Relaxed structures from a DFT study of the Σ3 (771)/(113)[1-10] asymmetric tilt grain boundary in rock-salt MgO

They can include metastable forms and reference structures, such as a clean host or a free molecule. Learned potentials proposed many of the starting structures, and made any amorphous part.

One form of the boundary (70 Mg and 70 O atoms), relaxed in r2SCAN:
140
Lattice="2.9725 0 0 -1.4863 14.7881 0 -1.4863 -1.3181 30.4227" pbc="T T T"
Mg 1.486 0 0
O 0 12.7 0.246
Mg 0 10.593 0.45
O 0 8.516 0.652
Mg 0 6.426 0.838
O 0 4.333 1.018
Mg 0 2.256 1.242
O 0 0.143 1.478
Mg 1.486 12.838 1.707
O 1.486 10.759 1.94
Mg 1.486 8.648 2.139
O 1.486 6.574 2.311
Mg 1.486 4.488 2.509
O 1.486 2.379 2.692
Mg 1.486 0.323 2.924
O 0 13.015 3.222
Mg 0 10.885 3.419
O 0 8.803 3.627
Mg 0 6.684 3.817
O 0 4.632 3.953
Mg 0 2.599 4.206
O 0 0.429 4.442
Mg -1.486 13.168 4.642
O 1.486 11.104 4.891
Mg 1.486 8.857 5.132
O 1.486 6.799 5.287
O 1.486 2.643 5.544
Mg 1.486 4.734 5.486
Mg 1.486 0.747 5.778
O 0 13.588 6.333
Mg 0 10.997 6.388
O 0 9.008 6.571
Mg 0 6.947 6.836
O 0 4.608 6.944
Mg 1.486 3.163 7.492
Mg -1.486 13.142 7.549
O -1.486 11.283 7.681
O 0 1.618 8.057
O 1.486 6.738 8.235
Mg 1.486 9.353 8.217
Mg 0 5.377 8.842
Mg 1.486 0.542 8.946
O -1.486 13.871 9.358
O 1.486 3.951 9.46
O 0 8.913 9.511
Mg 1.486 7.58 10.105
Mg 0 2.732 10.153
Mg 0 12.436 10.204
O 1.486 1.337 10.753
O 0 6.213 10.773
O -1.486 11.285 10.85
Mg 0 9.859 11.274
Mg 1.486 4.94 11.416
Mg 0 0.002 11.455
O 0 3.569 12.032
O -1.486 8.506 12.027
O 0 13.493 12.017
Mg 1.486 2.265 12.701
Mg 0 7.189 12.654
Mg -1.486 12.079 12.697
O 0 0.911 13.307
O 1.486 5.823 13.31
O 0 10.772 13.329
Mg -1.486 9.414 13.899
Mg 1.486 -0.436 13.955
Mg 0 4.506 13.963
O 1.486 3.148 14.572
O 0 8.076 14.571
O -1.486 13.016 14.575
Mg 0 1.826 15.221
Mg -1.486 6.735 15.211
Mg 0 11.644 15.202
O 1.486 0.454 15.847
O 0 5.394 15.851
O -1.486 10.322 15.851
Mg 1.486 4.056 16.524
Mg 0 8.964 16.459
Mg -1.486 13.906 16.468
O 0 2.698 17.094
O -1.486 7.647 17.113
O 0 12.559 17.116
Mg 1.486 1.391 17.726
Mg -1.486 11.205 17.721
Mg 0 6.281 17.769
O 0 -0.023 18.405
O 1.486 4.964 18.396
O 0 9.901 18.39
Mg -1.486 8.53 19.007
Mg 0 13.468 18.967
Mg 0 3.611 19.149
O 1.486 2.185 19.572
O 0 7.257 19.65
O -1.486 12.133 19.67
Mg 0 1.034 20.219
Mg -1.486 5.89 20.318
Mg 0 10.738 20.269
O 0 4.557 20.912
O -1.486 9.519 20.963
O 1.486 -0.401 21.065
Mg -1.486 12.928 21.477
Mg 0 8.093 21.58
Mg -1.486 4.117 22.206
O -1.486 6.732 22.187
O 0 11.852 22.365
O 1.486 2.187 22.742
Mg 1.486 0.328 22.874
Mg -1.486 10.307 22.931
O 0 8.862 23.478
Mg 0 6.523 23.587
O 0 4.462 23.852
Mg 0 2.473 24.034
O 0 -0.118 24.09
Mg -1.486 12.723 24.645
Mg -1.486 8.736 24.937
O -1.486 10.827 24.878
O -1.486 6.671 25.135
Mg -1.486 4.613 25.291
O -1.486 2.366 25.532
Mg 1.486 0.302 25.78
O 0 13.041 25.98
Mg 0 10.871 26.217
O 0 8.838 26.469
Mg 0 6.786 26.606
O 0 4.667 26.795
Mg 0 2.585 27.004
O 0 0.455 27.201
Mg -1.486 13.147 27.499
O -1.486 11.091 27.731
Mg -1.486 8.982 27.914
O -1.486 6.896 28.112
Mg -1.486 4.822 28.283
O -1.486 2.711 28.483
Mg -1.486 0.632 28.716
O 0 13.327 28.945
Mg 0 11.214 29.181
O 0 9.137 29.405
Mg 0 7.044 29.585
O 0 4.954 29.771
Mg 0 2.877 29.973
O 0 0.77 30.176

One form of the boundary (74 Mg and 74 O atoms), relaxed in r2SCAN:
148
Lattice="2.9725 0 0 -1.4863 14.7881 0 -1.4863 1.5098 32.0122" pbc="T T T"
Mg 0.743 7.394 0
O 0.743 5.308 0.195
Mg 0.743 3.221 0.414
O 0.743 1.121 0.616
Mg -0.743 13.815 0.843
O -0.743 11.717 1.083
Mg -0.743 9.625 1.272
O -0.743 7.55 1.485
Mg 2.229 5.453 1.697
O 2.229 3.368 1.872
Mg 2.229 1.284 2.099
O 0.743 13.951 2.327
Mg 0.743 11.876 2.544
O 0.743 9.794 2.785
Mg 0.743 7.672 2.976
O 0.743 5.607 3.163
Mg 0.743 3.51 3.376
O 0.743 1.404 3.538
Mg -0.743 14.142 3.771
O -0.743 12.024 4.067
Mg -0.743 9.926 4.217
O -0.743 7.858 4.446
Mg -0.743 5.692 4.687
O 2.229 3.654 4.81
Mg 2.229 1.621 5.066
O 0.743 14.235 5.279
Mg 0.743 12.232 5.505
O 0.743 10.193 5.807
Mg 0.743 7.826 5.962
O 0.743 5.822 6.143
O 0.743 1.631 6.38
Mg 0.743 3.766 6.378
Mg -0.743 14.528 6.632
Mg -0.743 9.941 7.071
O -0.743 12.566 7.159
O -0.743 8.077 7.291
O 2.229 3.524 7.794
Mg -0.743 6.136 7.77
Mg 0.743 2.13 8.315
Mg 0.743 11.955 8.439
O 2.229 0.588 8.886
O -0.743 10.551 8.95
O 0.743 5.66 9.072
Mg -0.743 4.327 9.629
Mg 0.743 9.086 9.684
Mg -0.743 14.282 9.733
O 0.743 12.853 10.197
O 0.743 2.911 10.297
O -0.743 7.974 10.405
Mg 0.743 6.575 10.835
Mg 2.229 1.684 10.945
Mg -0.743 11.456 10.945
O 0.743 10.2 11.548
O -0.743 5.205 11.58
O -0.743 15.079 11.561
Mg 0.743 3.91 12.187
Mg -0.743 8.792 12.224
Mg 0.743 13.75 12.23
O -0.743 2.53 12.843
O -0.743 12.419 12.798
O 0.743 7.476 12.873
Mg -0.743 6.134 13.445
Mg 0.743 1.217 13.482
Mg 0.743 11.049 13.471
O 0.743 4.777 14.118
O -0.743 9.731 14.097
O 0.743 14.645 14.097
Mg -0.743 3.454 14.733
Mg 0.743 8.362 14.741
Mg -0.743 13.3 14.747
O 0.743 2.094 15.378
O -0.743 7.024 15.387
O 0.743 11.967 15.354
Mg -0.743 0.755 16.006
Mg 0.743 5.69 16.001
Mg -0.743 10.608 16.011
O 0.743 9.274 16.625
O -0.743 14.204 16.634
O -0.743 4.331 16.659
Mg 0.743 2.998 17.265
Mg -0.743 7.936 17.271
Mg 0.743 12.844 17.279
O -0.743 1.653 17.915
O 0.743 6.567 17.915
O -0.743 11.521 17.894
Mg -0.743 5.249 18.541
Mg -0.743 15.08 18.53
Mg 0.743 10.164 18.568
O -0.743 8.822 19.139
O 0.743 3.879 19.214
O 0.743 13.768 19.17
Mg -0.743 2.548 19.782
Mg 0.743 7.506 19.788
Mg -0.743 12.388 19.825
O 0.743 11.093 20.432
O 0.743 1.219 20.451
O -0.743 6.098 20.464
Mg 0.743 4.842 21.067
Mg -2.229 14.614 21.067
Mg -0.743 9.723 21.177
O 0.743 8.324 21.607
O -0.743 13.387 21.715
O -0.743 3.445 21.815
Mg 0.743 2.016 22.279
Mg -0.743 7.212 22.329
Mg 0.743 11.971 22.383
O -0.743 10.638 22.94
O 0.743 5.747 23.062
O -2.229 15.71 23.126
Mg -0.743 4.343 23.573
Mg -0.743 14.168 23.698
Mg 0.743 10.162 24.242
O -2.229 12.774 24.218
O 0.743 8.221 24.721
O 0.743 3.731 24.854
Mg 0.743 6.357 24.941
Mg 0.743 1.77 25.38
Mg -0.743 12.532 25.634
O -0.743 14.667 25.632
O -0.743 10.476 25.869
Mg -0.743 8.472 26.05
O -0.743 6.105 26.205
Mg -0.743 4.065 26.508
O -0.743 2.063 26.733
Mg -2.229 14.677 26.946
O -2.229 12.644 27.202
Mg 0.743 10.606 27.325
O 0.743 8.44 27.566
Mg 0.743 6.372 27.795
O 0.743 4.274 27.945
Mg 0.743 2.156 28.241
O -0.743 14.894 28.475
Mg -0.743 12.788 28.636
O -0.743 10.691 28.849
Mg -0.743 8.626 29.036
O -0.743 6.504 29.228
Mg -0.743 4.421 29.469
O -0.743 2.347 29.686
Mg -2.229 15.014 29.913
O -2.229 12.93 30.141
Mg -2.229 10.844 30.315
O 0.743 8.748 30.527
Mg 0.743 6.673 30.741
O 0.743 4.58 30.929
Mg 0.743 2.482 31.169
O -0.743 15.177 31.396
Mg -0.743 13.077 31.598
O -0.743 10.99 31.817

One form of the boundary (75 Mg and 75 O atoms), relaxed in r2SCAN:
150
Lattice="2.9725 0 0 -1.4863 14.7881 0 -1.4863 -2.2702 32.7026" pbc="T T T"
O -0.743 7.394 0
Mg 2.229 5.298 0.247
O 2.229 3.218 0.452
Mg 2.229 1.119 0.648
O 0.743 13.818 0.83
Mg 0.743 11.739 1.031
O 0.743 9.627 1.237
Mg 0.743 7.537 1.479
O 0.743 5.455 1.725
Mg 0.743 3.352 1.937
O 0.743 1.273 2.123
Mg -0.743 13.968 2.313
O -0.743 11.869 2.494
Mg -0.743 9.797 2.673
O -0.743 7.698 2.966
Mg 2.229 5.592 3.212
O 2.229 3.509 3.422
Mg 2.229 1.397 3.618
O 0.743 14.117 3.777
Mg 0.743 12.076 4.013
O 0.743 9.929 4.176
Mg 0.743 7.847 4.431
O 0.743 5.777 4.708
Mg 0.743 3.607 4.922
O 0.743 1.522 5.092
Mg -0.743 14.229 5.287
O -0.743 12.103 5.392
Mg -0.743 10.169 5.476
O -0.743 8.177 5.923
Mg -0.743 5.801 6.208
O 2.229 3.756 6.378
Mg 2.229 1.653 6.609
O 0.743 14.17 6.768
Mg -0.743 12.717 7.341
Mg 0.743 7.992 7.414
O 0.743 6.024 7.626
Mg 0.743 3.938 7.944
O 0.743 1.58 8.048
O 0.743 11.261 8.011
Mg 2.229 0.179 8.698
O -0.743 8.374 8.653
Mg -0.743 10.246 8.796
O -0.743 3.76 9.329
Mg -0.743 6.439 9.319
O -0.743 13.56 9.314
Mg 0.743 2.405 9.982
Mg 0.743 12.329 10.041
O 2.229 1.032 10.608
O 0.743 5.994 10.59
O -0.743 10.902 10.63
Mg -0.743 4.639 11.21
Mg 0.743 -0.248 11.279
Mg 0.743 9.554 11.448
O 0.743 3.288 11.88
O 0.743 13.171 11.895
O -0.743 8.345 12.001
Mg 0.743 6.926 12.402
Mg -0.743 1.994 12.531
Mg -0.743 11.851 12.604
O -0.743 5.574 13.129
O 0.743 0.63 13.162
O 0.743 10.549 13.22
Mg 2.229 -0.686 13.828
Mg 0.743 4.261 13.767
Mg -0.743 9.133 13.883
O -0.743 2.887 14.418
O 0.743 7.828 14.485
O -0.743 12.762 14.458
Mg 0.743 1.568 15.063
Mg -0.743 6.48 15.053
Mg 0.743 11.402 15.118
O -0.743 0.207 15.707
O 0.743 5.138 15.686
O -0.743 10.072 15.747
Mg -0.743 3.818 16.313
Mg 0.743 -1.135 16.351
Mg 0.743 8.699 16.39
O 0.743 2.445 16.955
O -0.743 7.38 17.016
O 0.743 12.311 16.996
Mg -0.743 1.116 17.585
Mg 0.743 6.037 17.65
Mg -0.743 10.95 17.639
O 0.743 -0.245 18.245
O -0.743 4.69 18.217
O 0.743 9.631 18.284
Mg 0.743 3.385 18.82
Mg -0.743 8.257 18.936
Mg -2.229 13.204 18.875
O -0.743 1.969 19.482
O -0.743 11.888 19.541
O 0.743 6.944 19.574
Mg 0.743 0.667 20.099
Mg 0.743 10.524 20.171
Mg -0.743 5.591 20.3
O 0.743 4.172 20.702
O -0.743 -0.653 20.808
O -0.743 9.23 20.823
Mg -0.743 2.963 21.255
Mg -0.743 12.766 21.424
Mg 0.743 7.879 21.493
O 0.743 1.616 22.073
O -0.743 6.524 22.113
O -2.229 11.486 22.095
Mg -0.743 0.188 22.662
Mg -0.743 10.113 22.721
O 0.743 -1.042 23.388
Mg 0.743 6.079 23.383
O 0.743 8.758 23.373
Mg 0.743 2.271 23.906
O 0.743 4.144 24.05
Mg -2.229 12.339 24.004
O -0.743 1.257 24.691
O -0.743 10.938 24.655
Mg -0.743 8.58 24.759
O -0.743 6.494 25.077
Mg -0.743 4.526 25.288
Mg 0.743 -0.2 25.361
O -0.743 -1.652 25.935
Mg -2.229 10.865 26.093
O -2.229 8.761 26.325
Mg 0.743 6.717 26.495
O 0.743 4.341 26.78
Mg 0.743 2.349 27.226
O 0.743 0.415 27.31
Mg 0.743 -1.711 27.415
O -0.743 10.996 27.61
Mg -0.743 8.91 27.781
O -0.743 6.74 27.995
Mg -0.743 4.671 28.272
O -0.743 2.588 28.526
Mg -0.743 0.441 28.689
O -0.743 -1.599 28.926
Mg -2.229 11.121 29.085
O -2.229 9.009 29.28
Mg -2.229 6.926 29.49
O 0.743 4.82 29.737
Mg 0.743 2.721 30.029
O 0.743 0.649 30.208
Mg 0.743 -1.45 30.39
O -0.743 11.245 30.58
Mg -0.743 9.166 30.766
O -0.743 7.063 30.977
Mg -0.743 4.981 31.224
O -0.743 2.891 31.465
Mg -0.743 0.779 31.672
O -0.743 -1.3 31.872
Mg -2.229 11.399 32.055
O -2.229 9.3 32.251
Mg -2.229 7.22 32.456
